Relaxed structures from a DFT study of these cases:
- methoxo(methyl)bis(methylcyclopentadienyl)hafnium adsorbed on bare W(110)
- the reaction Hf(MeCp)2Me(OMe) → Hf(MeCp)2(OMe)* + Me* (Hf(MeCp)2Me(OMe) = methoxo(methyl)bis(methylcyclopentadienyl)hafnium) on bare W(110)
- the reaction Hf(MeCp)2Me(OMe) → C14H19HfO* + H* (by C-H scission; Hf(MeCp)2Me(OMe) = methoxo(methyl)bis(methylcyclopentadienyl)hafnium) on bare W(110)

They can include metastable forms and reference structures, such as a clean host or a free molecule. Learned potentials proposed many of the starting structures, and made any amorphous part.

A slab (C14H20HfOW64), relaxed in r2SCAN+rVV10 with the first 32 atoms held:
100
Lattice="10.9511 0 0 -3.6504 10.3248 0 0 0 30" pbc="T T F"
W 0.913 1.291 6
W 3.65 1.291 6
W 6.388 1.291 6
W 9.126 1.291 6
W 0 3.872 6
W 2.738 3.872 6
W 5.476 3.872 6
W 8.213 3.872 6
W -0.913 6.453 6
W 1.825 6.453 6
W 4.563 6.453 6
W 7.301 6.453 6
W -1.825 9.034 6
W 0.913 9.034 6
W 3.65 9.034 6
W 6.388 9.034 6
W 0 0 8.235
W 2.738 0 8.235
W 5.476 0 8.235
W 8.213 0 8.235
W -0.913 2.581 8.235
W 1.825 2.581 8.235
W 4.563 2.581 8.235
W 7.301 2.581 8.235
W -1.825 5.162 8.235
W 0.913 5.162 8.235
W 3.65 5.162 8.235
W 6.388 5.162 8.235
W -2.738 7.744 8.235
W 0 7.744 8.235
W 2.738 7.744 8.235
W 5.476 7.744 8.235
W 0.914 1.287 10.474
W 3.66 1.29 10.475
W 6.394 1.305 10.452
W 9.132 1.29 10.478
W 0.002 3.867 10.476
W 2.732 3.884 10.487
W 5.459 3.884 10.481
W 8.212 3.87 10.467
W -0.913 6.441 10.466
W 1.834 6.442 10.506
W 4.547 6.461 10.487
W 7.298 6.454 10.473
W -1.825 9.029 10.476
W 0.921 9.027 10.471
W 3.645 9.043 10.471
W 6.389 9.03 10.474
W 2.686 0.024 12.627
W 4.569 2.547 12.608
W 1.826 2.572 12.636
W 7.298 2.577 12.623
W 10.028 2.579 12.621
W 6.418 5.168 12.603
W 9.119 5.169 12.612
W 5.477 7.738 12.642
W -2.73 7.757 12.646
W -0.013 7.783 12.645
W 4.561 10.315 12.612
W 7.294 10.32 12.648
W 0.917 5.142 12.715
W 2.746 7.715 12.739
W 1.825 10.296 12.657
W 3.661 5.177 12.826
C 1.495 8.618 14.391
H 0.349 8.454 14.485
H 1.531 9.79 14.543
H 0.001 4.793 14.603
O 3.944 4.955 14.922
H 2.481 2.879 14.998
H 4.731 3.053 15.138
H 5.928 7.405 15.311
H 4.248 9.505 15.335
C 0.679 5.182 15.403
H 1.691 8.469 15.485
C 4.782 4.049 15.607
H 5.826 4.384 15.56
Hf 2.837 6.582 15.584
H 0.976 2.336 15.745
H -0.322 7.122 15.837
C 1.868 2.945 15.917
C 5.135 7.591 16.03
C 4.26 8.692 16.047
C 1.487 4.343 16.222
C 0.375 6.359 16.151
H 4.46 3.955 16.649
H 2.447 2.49 16.722
H 5.872 0.016 16.82
C 4.816 6.775 17.143
C 3.393 8.578 17.165
C 1.782 5.061 17.394
H 5.328 5.872 17.435
C 1.067 6.294 17.365
C 2.425 9.625 17.619
C 3.761 7.391 17.847
H 1.473 9.208 17.954
H 2.394 4.7 18.209
H 1.026 7.024 18.158
H 2.845 10.187 18.457
H 3.315 7.026 18.759

A slab (C14H20HfOW64), relaxed in r2SCAN+rVV10 with the first 32 atoms held:
100
Lattice="10.9511 0 0 -3.6504 10.3248 0 0 0 30" pbc="T T F"
W 0.913 1.291 6
W 3.65 1.291 6
W 6.388 1.291 6
W 9.126 1.291 6
W 0 3.872 6
W 2.738 3.872 6
W 5.476 3.872 6
W 8.213 3.872 6
W -0.913 6.453 6
W 1.825 6.453 6
W 4.563 6.453 6
W 7.301 6.453 6
W -1.825 9.034 6
W 0.913 9.034 6
W 3.65 9.034 6
W 6.388 9.034 6
W 0 0 8.235
W 2.738 0 8.235
W 5.476 0 8.235
W 8.213 0 8.235
W -0.913 2.581 8.235
W 1.825 2.581 8.235
W 4.563 2.581 8.235
W 7.301 2.581 8.235
W -1.825 5.162 8.235
W 0.913 5.162 8.235
W 3.65 5.162 8.235
W 6.388 5.162 8.235
W -2.738 7.744 8.235
W 0 7.744 8.235
W 2.738 7.744 8.235
W 5.476 7.744 8.235
W 3.661 9.041 10.445
W 0.928 1.274 10.492
W 3.642 1.295 10.473
W 6.388 1.299 10.473
W 9.135 1.288 10.468
W -0.001 3.862 10.46
W 2.72 3.886 10.476
W 5.457 3.87 10.469
W 8.207 3.865 10.477
W 7.295 6.444 10.469
W -0.925 6.454 10.493
W 1.804 6.463 10.482
W 4.556 6.457 10.474
W -1.81 9.027 10.496
W 0.902 9.048 10.491
W 6.406 9.028 10.484
W 5.491 0.055 12.591
W 1.81 2.635 12.617
W 4.573 2.62 12.611
W 7.316 2.561 12.628
W 10.038 2.551 12.635
W 9.111 5.094 12.615
W 3.66 5.186 12.635
W 5.415 7.777 12.627
W 4.571 10.323 12.617
W 0.889 5.178 12.69
W 6.372 5.176 12.655
W 2.727 7.749 12.657
W 8.181 7.72 12.745
W 7.293 10.274 12.67
W 2.757 0.058 12.797
W -0.008 7.759 12.766
C 7.862 5.847 14.283
H 2.578 7.256 14.543
H 7.913 6.984 14.598
C 1.494 7.695 14.612
H 6.871 5.525 14.712
H 0.947 5.573 14.726
C 0.481 6.621 14.672
O 2.846 0.311 14.904
H 8.616 5.376 14.935
H 5.753 0.143 15.272
H 4.211 1.804 15.29
Hf -1.816 8.901 15.285
H 2.506 2.285 15.43
H 6.011 9.629 15.457
C 3.219 1.474 15.62
H 0.217 1.885 15.593
C -0.409 6.969 15.822
C 1.315 8.543 15.779
H 3.229 9.425 16.094
C 2.172 9.71 16.073
C 6.815 9.425 16.151
H -0.948 6.193 16.356
H 6.69 7.216 16.408
C 0.267 8.041 16.525
C 0.158 1.552 16.635
H 3.246 1.249 16.69
C 7.174 8.149 16.655
C 0.338 0.076 16.765
H 10.115 1.83 16.997
H 1.912 10.191 17.018
H 0.895 2.102 17.22
H -0.006 8.414 17.504
C -2.705 8.323 17.554
C -2.407 9.71 17.609
H -2.205 7.541 18.105
H -1.653 10.173 18.231

A slab (C14H20HfOW64), relaxed in r2SCAN+rVV10 with the first 32 atoms held:
100
Lattice="10.9511 0 0 -3.6504 10.3248 0 0 0 30" pbc="T T F"
W 0.913 1.291 6
W 3.65 1.291 6
W 6.388 1.291 6
W 9.126 1.291 6
W 0 3.872 6
W 2.738 3.872 6
W 5.476 3.872 6
W 8.213 3.872 6
W -0.913 6.453 6
W 1.825 6.453 6
W 4.563 6.453 6
W 7.301 6.453 6
W -1.825 9.034 6
W 0.913 9.034 6
W 3.65 9.034 6
W 6.388 9.034 6
W 0 0 8.235
W 2.738 0 8.235
W 5.476 0 8.235
W 8.213 0 8.235
W -0.913 2.581 8.235
W 1.825 2.581 8.235
W 4.563 2.581 8.235
W 7.301 2.581 8.235
W -1.825 5.162 8.235
W 0.913 5.162 8.235
W 3.65 5.162 8.235
W 6.388 5.162 8.235
W -2.738 7.744 8.235
W 0 7.744 8.235
W 2.738 7.744 8.235
W 5.476 7.744 8.235
W 0.908 1.295 10.465
W 3.646 1.293 10.482
W 6.385 1.29 10.488
W 9.126 1.29 10.48
W -0.016 3.882 10.485
W 2.738 3.872 10.467
W 5.472 3.876 10.482
W 8.205 3.865 10.461
W 7.307 6.445 10.487
W -0.917 6.466 10.475
W 1.814 6.461 10.478
W 4.56 6.456 10.463
W -1.819 9.031 10.484
W 0.913 9.039 10.47
W 3.652 9.036 10.477
W 6.397 9.029 10.48
W -0.002 0.017 12.637
W 2.734 0.038 12.614
W 5.478 0.006 12.637
W 1.811 2.586 12.638
W 7.297 2.583 12.634
W 10.033 2.567 12.633
W 0.952 5.134 12.632
W 3.642 5.178 12.638
W 6.352 5.151 12.614
W 5.466 7.744 12.635
W 2.759 7.758 12.613
W 8.206 0.003 12.654
W 4.555 2.584 12.653
W 0 7.771 12.738
W 8.196 7.754 12.724
W 9.112 5.15 12.765
C -0.159 5.878 14.53
H 0.77 7.966 14.612
C 8.578 6.563 14.749
H 0.685 5.222 14.841
C -1.515 7.786 14.755
C -1.516 5.351 14.853
C -0.103 7.324 14.973
H -1.867 8.694 15.235
H 7.622 6.566 15.26
H 1.805 9.768 15.514
H -1.083 3.445 15.723
H 8.197 3.967 15.925
C 9.233 4.314 15.923
H 3.667 7.747 16.007
C 1.588 9.561 16.556
H 2.495 4.608 16.776
H 3.33 0.33 16.887
H -1.469 4.692 16.922
C 3.679 8.097 17.044
H 4.519 8.791 17.13
Hf 0.276 7.518 17.205
C 0.477 10.042 17.287
C 2.399 8.775 17.415
O 1.017 5.811 17.548
H 1.223 3.781 17.703
C 1.84 4.682 17.651
H 3.881 7.243 17.693
H -2.292 6.637 17.783
H -2.295 8.384 18.049
C -1.708 7.471 18.193
H 2.457 4.738 18.552
C 0.582 9.555 18.607
C 1.765 8.77 18.686
H -1.637 7.304 19.274
H -0.12 9.725 19.408
H 2.123 8.245 19.561

A slab (C14H20HfOW64), relaxed in r2SCAN+rVV10 with the first 32 atoms held:
100
Lattice="10.9511 0 0 -3.6504 10.3248 0 0 0 30" pbc="T T F"
W 0.913 1.291 6
W 3.65 1.291 6
W 6.388 1.291 6
W 9.126 1.291 6
W 0 3.872 6
W 2.738 3.872 6
W 5.476 3.872 6
W 8.213 3.872 6
W -0.913 6.453 6
W 1.825 6.453 6
W 4.563 6.453 6
W 7.301 6.453 6
W -1.825 9.034 6
W 0.913 9.034 6
W 3.65 9.034 6
W 6.388 9.034 6
W 0 0 8.235
W 2.738 0 8.235
W 5.476 0 8.235
W 8.213 0 8.235
W -0.913 2.581 8.235
W 1.825 2.581 8.235
W 4.563 2.581 8.235
W 7.301 2.581 8.235
W -1.825 5.162 8.235
W 0.913 5.162 8.235
W 3.65 5.162 8.235
W 6.388 5.162 8.235
W -2.738 7.744 8.235
W 0 7.744 8.235
W 2.738 7.744 8.235
W 5.476 7.744 8.235
W 0.913 1.288 10.488
W 3.656 1.288 10.482
W 6.392 1.287 10.464
W 9.126 1.293 10.478
W -0.001 3.872 10.479
W 2.733 3.863 10.462
W 5.465 3.876 10.488
W 8.206 3.878 10.479
W -0.905 6.45 10.464
W 1.841 6.442 10.486
W 4.578 6.455 10.475
W 7.297 6.458 10.481
W -1.821 9.031 10.482
W 0.915 9.033 10.467
W 3.661 9.026 10.479
W 6.392 9.038 10.47
W 0.006 0.007 12.637
W 8.22 0.026 12.616
W 4.565 2.542 12.612
W 1.829 2.579 12.633
W 7.306 2.573 12.636
W -1.809 5.166 12.638
W 0.898 5.151 12.634
W 0.009 7.73 12.637
W -2.702 7.751 12.609
W 2.698 7.763 12.638
W -0.908 10.318 12.649
W 1.844 10.321 12.638
W -0.907 2.577 12.655
W 6.403 5.15 12.717
W 5.506 7.756 12.735
W 3.639 5.148 12.771
C 3.744 6.953 14.57
H 5.381 8.546 14.623
C 5.157 5.109 14.728
C 6.013 6.337 14.727
C 3.726 5.493 14.865
H 2.843 7.518 14.892
C 5.092 7.499 14.976
H 5.492 4.213 15.238
H 6.987 6.312 15.211
H 7.649 9.187 15.492
H 1.814 5.233 15.794
H 2.864 3.822 15.895
C 2.851 4.913 15.941
H 9.409 0.538 16.388
H -1.985 7.069 16.477
C 7.274 9.239 16.51
H 3.172 5.228 16.942
C 6.289 10.135 16.988
Hf 5.331 7.806 17.211
H 3.027 9.395 17.277
C -2.167 7.38 17.508
H 6.667 4.408 17.552
H 2.596 7.701 17.554
C 7.713 8.422 17.581
C 3.318 8.485 17.817
O 5.452 6.033 17.879
H -1.224 7.778 17.892
H 8.537 6.496 18.099
H 5.079 4.058 18.265
C 5.911 4.768 18.257
C 6.098 9.874 18.361
C 6.969 8.81 18.727
H 3.191 8.692 18.885
H 9.05 0.05 19.013
H 6.351 4.801 19.258
H 7.059 8.372 19.712

A slab (C14H20HfOW64), relaxed in r2SCAN+rVV10 with the first 32 atoms held:
100
Lattice="10.9511 0 0 -3.6504 10.3248 0 0 0 30" pbc="T T F"
W 0.913 1.291 6
W 3.65 1.291 6
W 6.388 1.291 6
W 9.126 1.291 6
W 0 3.872 6
W 2.738 3.872 6
W 5.476 3.872 6
W 8.213 3.872 6
W -0.913 6.453 6
W 1.825 6.453 6
W 4.563 6.453 6
W 7.301 6.453 6
W -1.825 9.034 6
W 0.913 9.034 6
W 3.65 9.034 6
W 6.388 9.034 6
W 0 0 8.235
W 2.738 0 8.235
W 5.476 0 8.235
W 8.213 0 8.235
W -0.913 2.581 8.235
W 1.825 2.581 8.235
W 4.563 2.581 8.235
W 7.301 2.581 8.235
W -1.825 5.162 8.235
W 0.913 5.162 8.235
W 3.65 5.162 8.235
W 6.388 5.162 8.235
W -2.738 7.744 8.235
W 0 7.744 8.235
W 2.738 7.744 8.235
W 5.476 7.744 8.235
W 4.574 6.459 10.446
W 0.912 1.281 10.46
W 3.633 1.305 10.476
W 6.37 1.289 10.47
W 9.119 1.284 10.477
W -0.012 3.873 10.492
W 2.717 3.883 10.482
W 5.468 3.876 10.474
W 8.208 3.863 10.469
W -0.9 6.446 10.495
W 7.318 6.447 10.484
W 1.815 6.466 10.49
W -1.81 9.017 10.494
W 0.904 9.039 10.473
W 3.651 9.042 10.472
W 6.399 9.031 10.468
W 5.487 0.039 12.611
W 2.723 0.056 12.617
W 10.022 2.513 12.614
W 4.572 2.604 12.635
W 6.327 5.196 12.626
W 5.483 7.742 12.617
W 2.756 7.797 12.588
W 4.58 10.304 12.628
W 7.301 10.294 12.635
W 1.799 2.595 12.688
W 7.284 2.595 12.656
W 9.093 5.139 12.742
W 3.639 5.165 12.66
W 8.21 7.692 12.678
W 0.904 5.177 12.763
W 0.025 7.806 12.794
C 8.774 3.268 14.284
H 3.487 4.655 14.546
H 8.84 4.401 14.602
C 2.41 5.105 14.622
H 7.785 2.949 14.719
H 1.834 2.989 14.728
C 1.383 4.044 14.668
H 9.533 2.785 14.924
O 0.143 8.066 14.896
Hf -0.916 6.36 15.264
H 3.11 7.844 15.316
H 1.583 9.49 15.272
H 6.965 7.293 15.412
H -0.094 10.045 15.456
C 0.583 9.201 15.62
H -2.394 9.755 15.67
C 0.484 4.406 15.805
C 2.238 5.946 15.794
C 7.744 7.009 16.107
C 3.125 7.083 16.116
H 4.171 6.758 16.167
H -0.081 3.641 16.329
H 7.473 4.805 16.267
C 1.166 5.464 16.519
C 8.01 5.693 16.565
H 0.625 8.957 16.686
C -2.428 9.394 16.704
C -2.34 7.906 16.779
H 2.856 7.567 17.056
H -3.385 9.722 17.119
H -1.634 9.877 17.271
C -1.877 5.763 17.488
H 0.883 5.835 17.497
C -1.496 7.128 17.607
H -1.436 4.931 18.015
H -0.727 7.518 18.259

A slab (C14H20HfOW64), relaxed in r2SCAN+rVV10 with the first 32 atoms held:
100
Lattice="10.9511 0 0 -3.6504 10.3248 0 0 0 30" pbc="T T F"
W 0.913 1.291 6
W 3.65 1.291 6
W 6.388 1.291 6
W 9.126 1.291 6
W 0 3.872 6
W 2.738 3.872 6
W 5.476 3.872 6
W 8.213 3.872 6
W -0.913 6.453 6
W 1.825 6.453 6
W 4.563 6.453 6
W 7.301 6.453 6
W -1.825 9.034 6
W 0.913 9.034 6
W 3.65 9.034 6
W 6.388 9.034 6
W 0 0 8.235
W 2.738 0 8.235
W 5.476 0 8.235
W 8.213 0 8.235
W -0.913 2.581 8.235
W 1.825 2.581 8.235
W 4.563 2.581 8.235
W 7.301 2.581 8.235
W -1.825 5.162 8.235
W 0.913 5.162 8.235
W 3.65 5.162 8.235
W 6.388 5.162 8.235
W -2.738 7.744 8.235
W 0 7.744 8.235
W 2.738 7.744 8.235
W 5.476 7.744 8.235
W 0.909 1.288 10.47
W 3.64 1.299 10.48
W 6.386 1.291 10.467
W 9.122 1.294 10.481
W 0.005 3.866 10.482
W 2.724 3.87 10.476
W 5.46 3.883 10.486
W 8.206 3.875 10.464
W -0.905 6.447 10.479
W 1.835 6.45 10.487
W 4.567 6.462 10.461
W 7.302 6.453 10.48
W -1.826 9.032 10.478
W 0.909 9.037 10.464
W 3.645 9.037 10.482
W 6.389 9.037 10.488
W 5.457 0.004 12.638
W 8.209 0.006 12.65
W 4.6 2.558 12.638
W 7.291 2.594 12.637
W 10.002 2.573 12.609
W 6.402 5.172 12.634
W 9.109 5.159 12.637
W 5.473 7.746 12.633
W -0.005 7.752 12.636
W 2.736 7.782 12.612
W -0.92 10.3 12.617
W 7.296 10.318 12.638
W 1.798 2.571 12.74
W 0.898 5.176 12.717
W 8.208 7.749 12.656
W 3.662 5.179 12.768
H 1.891 1.786 14.637
C 3.545 3.361 14.568
C 1.285 4.002 14.734
C 2.152 5.22 14.734
H 4.441 2.787 14.888
C 3.579 4.821 14.862
C 2.193 2.83 14.982
H 0.309 4.039 15.212
H 1.824 6.122 15.238
H -0.355 1.114 15.473
H 5.505 5.066 15.765
C 4.472 5.391 15.929
H 4.464 6.483 15.888
H 9.25 3.275 16.253
C -0.028 1.117 16.509
H -2.212 9.769 16.566
H 4.163 5.073 16.933
C 0.904 0.225 17.09
H 4.141 0.828 17.217
Hf 1.929 2.535 17.217
C 9.425 3.077 17.313
C -0.49 2.015 17.504
H 4.664 2.491 17.522
H 8.47 2.755 17.739
H 1.741 6.316 17.704
C 3.908 1.738 17.783
H -1.252 4.016 17.8
O 1.943 4.291 17.933
C 1.038 0.57 18.452
C 1.68 5.549 18.481
C 0.184 1.678 18.708
H 4.043 1.502 18.843
H 0.679 5.578 18.923
H 1.688 0.091 19.168
H 2.413 5.783 19.258
H 0.061 2.181 19.658

A slab (C14H20HfOW64), relaxed in r2SCAN+rVV10 with the first 32 atoms held:
100
Lattice="10.9511 0 0 -3.6504 10.3248 0 0 0 30" pbc="T T F"
W 0.913 1.291 6
W 3.65 1.291 6
W 6.388 1.291 6
W 9.126 1.291 6
W 0 3.872 6
W 2.738 3.872 6
W 5.476 3.872 6
W 8.213 3.872 6
W -0.913 6.453 6
W 1.825 6.453 6
W 4.563 6.453 6
W 7.301 6.453 6
W -1.825 9.034 6
W 0.913 9.034 6
W 3.65 9.034 6
W 6.388 9.034 6
W 0 0 8.235
W 2.738 0 8.235
W 5.476 0 8.235
W 8.213 0 8.235
W -0.913 2.581 8.235
W 1.825 2.581 8.235
W 4.563 2.581 8.235
W 7.301 2.581 8.235
W -1.825 5.162 8.235
W 0.913 5.162 8.235
W 3.65 5.162 8.235
W 6.388 5.162 8.235
W -2.738 7.744 8.235
W 0 7.744 8.235
W 2.738 7.744 8.235
W 5.476 7.744 8.235
W 0.907 1.276 10.462
W 3.647 1.301 10.472
W 6.392 1.283 10.48
W 9.128 1.288 10.484
W 0.009 3.863 10.477
W 2.717 3.887 10.482
W 5.466 3.882 10.479
W 8.213 3.856 10.454
W -0.89 6.445 10.483
W 7.303 6.447 10.469
W 1.823 6.453 10.505
W 4.568 6.465 10.451
W -1.807 9.017 10.48
W 0.916 9.037 10.472
W 3.653 9.028 10.467
W 6.39 9.035 10.478
W 2.745 0.037 12.62
W 5.493 0.02 12.617
W 4.628 2.55 12.628
W 9.098 5.126 12.635
W 6.396 5.152 12.627
W 5.483 7.738 12.616
W 8.203 7.697 12.64
W 2.764 7.767 12.622
W -3.592 10.275 12.626
W 10.031 2.542 12.675
W 1.831 2.576 12.653
W 7.291 2.597 12.653
W 3.664 5.168 12.74
W 4.598 10.318 12.676
W 0.89 5.162 12.791
W 0.031 7.784 12.757
C 8.508 1.7 14.363
C 2.192 4.107 14.409
H 2.073 2.979 14.62
H 8.456 0.653 14.767
H 9.48 2.099 14.766
H 7.707 2.258 14.899
C 3.533 4.6 14.873
O -0.135 7.939 14.886
C 1.148 4.952 15.122
Hf -0.909 6.073 15.073
H 4.258 3.842 15.188
H -0.603 9.884 15.391
H 1.126 9.452 15.469
H 0.46 4.271 15.661
H 6.973 5.506 15.665
H 4.959 6.971 15.727
H 7.217 8.342 15.655
C 0.11 9.094 15.665
C 3.271 5.686 15.829
C 1.939 5.857 15.995
C 7.861 5.642 16.262
H 8.674 3.571 16.415
C 4.349 6.465 16.487
C 8.764 4.621 16.65
H 1.51 6.611 16.647
C 7.641 8.201 16.655
H -0.006 8.856 16.726
C 8.319 6.876 16.785
H -2.623 9.025 16.848
H 5.022 5.813 17.053
H 3.943 7.219 17.162
C -1.16 5.22 17.42
H 6.817 8.28 17.371
C -1.429 6.606 17.491
H -0.321 4.713 17.874
H -0.839 7.335 18.028

A slab (C14H20HfOW64), relaxed in r2SCAN+rVV10 with the first 32 atoms held:
100
Lattice="10.9511 0 0 -3.6504 10.3248 0 0 0 30" pbc="T T F"
W 0.913 1.291 6
W 3.65 1.291 6
W 6.388 1.291 6
W 9.126 1.291 6
W 0 3.872 6
W 2.738 3.872 6
W 5.476 3.872 6
W 8.213 3.872 6
W -0.913 6.453 6
W 1.825 6.453 6
W 4.563 6.453 6
W 7.301 6.453 6
W -1.825 9.034 6
W 0.913 9.034 6
W 3.65 9.034 6
W 6.388 9.034 6
W 0 0 8.235
W 2.738 0 8.235
W 5.476 0 8.235
W 8.213 0 8.235
W -0.913 2.581 8.235
W 1.825 2.581 8.235
W 4.563 2.581 8.235
W 7.301 2.581 8.235
W -1.825 5.162 8.235
W 0.913 5.162 8.235
W 3.65 5.162 8.235
W 6.388 5.162 8.235
W -2.738 7.744 8.235
W 0 7.744 8.235
W 2.738 7.744 8.235
W 5.476 7.744 8.235
W 0.928 1.275 10.49
W 3.643 1.294 10.472
W 6.389 1.297 10.475
W 9.135 1.292 10.465
W -0.002 3.862 10.456
W 2.719 3.886 10.475
W 5.46 3.874 10.468
W 8.205 3.864 10.478
W 7.295 6.446 10.469
W -0.928 6.452 10.487
W 1.807 6.465 10.484
W 4.557 6.457 10.477
W -1.813 9.03 10.488
W 0.906 9.044 10.497
W 3.667 9.04 10.454
W 6.41 9.027 10.487
W 8.223 0.011 12.636
W 5.47 0.07 12.6
W 1.812 2.635 12.617
W 4.565 2.626 12.608
W 7.311 2.555 12.629
W 10.033 2.555 12.629
W 9.115 5.09 12.617
W 3.668 5.185 12.638
W 5.429 7.763 12.64
W 0.891 5.187 12.684
W 6.374 5.184 12.656
W -0.04 7.758 12.73
W 2.726 7.762 12.718
W 7.3 10.281 12.657
W 2.747 0.055 12.793
W 8.194 7.728 12.76
H 4.197 8.693 13.76
C 7.869 5.85 14.287
C 1.512 7.767 14.478
H 1.145 5.599 14.618
C 0.596 6.627 14.615
H 7.917 6.992 14.599
H 6.879 5.526 14.717
O 2.813 0.296 14.911
H 8.627 5.388 14.943
H 5.572 0.256 15.115
H 4.06 1.894 15.289
Hf -1.678 8.808 15.336
H 2.321 2.256 15.368
H 0.087 1.595 15.517
C 3.085 1.504 15.602
C 1.344 8.58 15.649
H 6.109 9.169 15.591
C -0.214 6.866 15.831
H 3.167 9.658 15.927
C 2.087 9.832 15.915
C 6.95 9.097 16.265
H -0.725 6.069 16.361
C 0.399 7.988 16.492
C 0.036 1.309 16.574
H 3.096 1.315 16.679
H 7.093 6.907 16.669
C 7.465 7.906 16.838
C -3.273 10.196 16.79
H 9.96 1.495 16.896
H 1.791 10.3 16.856
H 0.692 1.967 17.143
H 0.201 8.315 17.504
C -2.277 9.665 17.649
C -2.421 8.256 17.689
H -1.561 10.244 18.216
H -1.824 7.568 18.268

A slab (C14H20HfOW64), relaxed in r2SCAN+rVV10 with the first 32 atoms held:
100
Lattice="10.9511 0 0 -3.6504 10.3248 0 0 0 30" pbc="T T F"
W 0.913 1.291 6
W 3.65 1.291 6
W 6.388 1.291 6
W 9.126 1.291 6
W 0 3.872 6
W 2.738 3.872 6
W 5.476 3.872 6
W 8.213 3.872 6
W -0.913 6.453 6
W 1.825 6.453 6
W 4.563 6.453 6
W 7.301 6.453 6
W -1.825 9.034 6
W 0.913 9.034 6
W 3.65 9.034 6
W 6.388 9.034 6
W 0 0 8.235
W 2.738 0 8.235
W 5.476 0 8.235
W 8.213 0 8.235
W -0.913 2.581 8.235
W 1.825 2.581 8.235
W 4.563 2.581 8.235
W 7.301 2.581 8.235
W -1.825 5.162 8.235
W 0.913 5.162 8.235
W 3.65 5.162 8.235
W 6.388 5.162 8.235
W -2.738 7.744 8.235
W 0 7.744 8.235
W 2.738 7.744 8.235
W 5.476 7.744 8.235
W 0.897 1.293 10.471
W 3.65 1.296 10.464
W 6.385 1.293 10.48
W 9.129 1.28 10.475
W -0.024 3.873 10.474
W 2.728 3.884 10.481
W 5.465 3.876 10.468
W 8.213 3.856 10.474
W 7.316 6.447 10.479
W -0.911 6.462 10.476
W 1.819 6.463 10.511
W 4.558 6.462 10.471
W -1.815 9.022 10.483
W 0.926 9.039 10.482
W 3.655 9.044 10.464
W 6.4 9.03 10.474
W 0.006 0.001 12.633
W 2.733 0.038 12.6
W 5.492 0.007 12.613
W 1.81 2.565 12.628
W 7.258 2.575 12.608
W 6.365 5.155 12.612
W 5.482 7.729 12.609
W 4.563 10.311 12.625
W -0.891 2.576 12.674
W 4.545 2.603 12.651
W 9.092 5.106 12.741
W 0.827 5.184 12.68
W 3.692 5.206 12.726
W 2.756 7.728 12.691
W 8.221 7.688 12.705
W -0.016 7.845 12.764
H 3.296 3.459 13.767
H 1.317 4.252 14.398
C 2.647 6.125 14.433
H 9.922 2.847 14.657
C 9.394 3.877 14.67
C 1.428 5.336 14.803
O 0.194 8.015 14.853
H 8.447 3.636 15.158
Hf -0.985 6.386 15.166
H 5.057 7.294 15.218
H 7.146 7.91 15.258
H 1.889 9.113 15.255
H 0.356 9.989 15.433
H -0.904 4.236 15.515
C 0.852 9.028 15.597
C 3.058 6.733 15.686
H 4.069 8.656 15.734
H -1.91 9.988 15.765
H 7.135 5.303 15.899
C 7.824 7.418 15.947
C 4.255 7.593 15.907
C 1.194 5.473 16.201
C 7.796 6.048 16.317
C 2.201 6.343 16.705
C -2.154 8.082 16.734
H 0.843 8.762 16.656
H 0.681 4.744 16.82
C -1.989 9.563 16.771
H 4.631 7.475 16.927
H -2.878 10.008 17.228
C 8.801 5.848 17.286
H -1.125 9.871 17.357
C -1.517 7.102 17.53
H 2.319 6.616 17.747
H 9.045 4.913 17.769
H -0.719 7.28 18.237

A slab (C14H20HfOW64), relaxed in r2SCAN+rVV10 with the first 32 atoms held:
100
Lattice="10.9511 0 0 -3.6504 10.3248 0 0 0 30" pbc="T T F"
W 0.913 1.291 6
W 3.65 1.291 6
W 6.388 1.291 6
W 9.126 1.291 6
W 0 3.872 6
W 2.738 3.872 6
W 5.476 3.872 6
W 8.213 3.872 6
W -0.913 6.453 6
W 1.825 6.453 6
W 4.563 6.453 6
W 7.301 6.453 6
W -1.825 9.034 6
W 0.913 9.034 6
W 3.65 9.034 6
W 6.388 9.034 6
W 0 0 8.235
W 2.738 0 8.235
W 5.476 0 8.235
W 8.213 0 8.235
W -0.913 2.581 8.235
W 1.825 2.581 8.235
W 4.563 2.581 8.235
W 7.301 2.581 8.235
W -1.825 5.162 8.235
W 0.913 5.162 8.235
W 3.65 5.162 8.235
W 6.388 5.162 8.235
W -2.738 7.744 8.235
W 0 7.744 8.235
W 2.738 7.744 8.235
W 5.476 7.744 8.235
W 3.661 9.041 10.446
W 0.928 1.273 10.493
W 3.642 1.295 10.473
W 6.389 1.299 10.473
W 9.136 1.287 10.468
W -0.001 3.862 10.46
W 2.72 3.886 10.476
W 5.457 3.87 10.47
W 8.207 3.865 10.477
W 7.295 6.444 10.469
W -0.925 6.454 10.493
W 1.804 6.464 10.482
W 4.556 6.457 10.474
W -1.812 9.027 10.496
W 0.902 9.048 10.49
W 6.405 9.028 10.484
W 5.493 0.054 12.589
W 1.81 2.636 12.618
W 4.574 2.62 12.611
W 7.317 2.56 12.628
W 10.039 2.551 12.634
W 9.109 5.094 12.615
W 3.659 5.185 12.635
W 5.415 7.776 12.626
W 4.57 10.324 12.617
W 0.887 5.177 12.689
W 6.371 5.175 12.656
W 2.726 7.747 12.658
W 8.18 7.721 12.744
W 7.296 10.273 12.677
W 2.761 0.061 12.794
W -0.009 7.758 12.764
C 7.862 5.847 14.284
H 2.574 7.246 14.545
H 7.926 6.983 14.6
C 1.493 7.689 14.618
H 6.872 5.53 14.719
H 0.932 5.569 14.727
C 0.473 6.621 14.668
O 2.872 0.319 14.898
H 8.619 5.368 14.929
H 5.812 0.114 15.3
H 4.286 1.768 15.275
Hf -1.822 8.928 15.271
H 2.599 2.297 15.447
H 6.045 9.805 15.422
C 3.29 1.465 15.619
H 0.303 1.975 15.65
C -0.424 6.976 15.81
C 1.316 8.532 15.788
C 6.831 9.543 16.118
C 2.191 9.68 16.102
H 3.241 9.37 16.151
H -0.981 6.207 16.335
H 6.599 7.336 16.305
C 0.253 8.039 16.521
C 7.121 8.237 16.59
H 3.329 1.228 16.686
C 0.269 1.621 16.687
C 0.385 0.136 16.776
H 1.917 10.165 17.041
H 10.256 1.935 17.095
H 1.052 2.125 17.254
C -2.765 8.335 17.508
H -0.027 8.409 17.499
C -2.405 9.706 17.61
H -2.308 7.516 18.043
H -1.64 10.116 18.254
